Relaxed surfaces of LaNiGe2 (Cmcm)

Miller indices refer to the conventional cell with roughly a = 4.3 Å, b = 16.9 Å, c = 4.2 Å. A slab's termination, or an adsorbate's site, needn't be the most stable one. Unless it was free, the lattice is the bulk crystal's, which may come from another functional.

A (131) slab (12 Ge, 6 La and 6 Ni atoms), relaxed in RPBE:
24
Lattice="6.1422 0 0 1.4688 9.7156 0 0 0 22.6528" pbc="T T F"
Ni 5.439 4.272 8.363
Ge 7.022 8.432 8.364
La 2.277 5.471 8.504
Ge 0.951 2.552 8.617
Ge 3.746 2.602 8.621
Ge 5.305 6.593 8.733
La 3.838 9.48 8.854
Ni 5.396 0.897 9.336
Ni 2.364 2.926 10.685
Ge 3.912 7.066 10.979
La 5.429 4.1 11.099
Ge 0.778 1.214 11.312
Ge 3.985 1.222 11.341
La 6.944 8.052 11.554
Ge 2.32 5.086 11.674
Ni 3.867 9.226 11.967
Ni 5.509 1.539 13.317
La 2.393 2.672 13.799
Ge 0.927 5.559 13.919
Ge 2.485 9.549 14.031
Ge 5.28 9.599 14.036
La 3.954 6.681 14.149
Ge 5.351 3.72 14.288
Ni 6.935 7.88 14.29
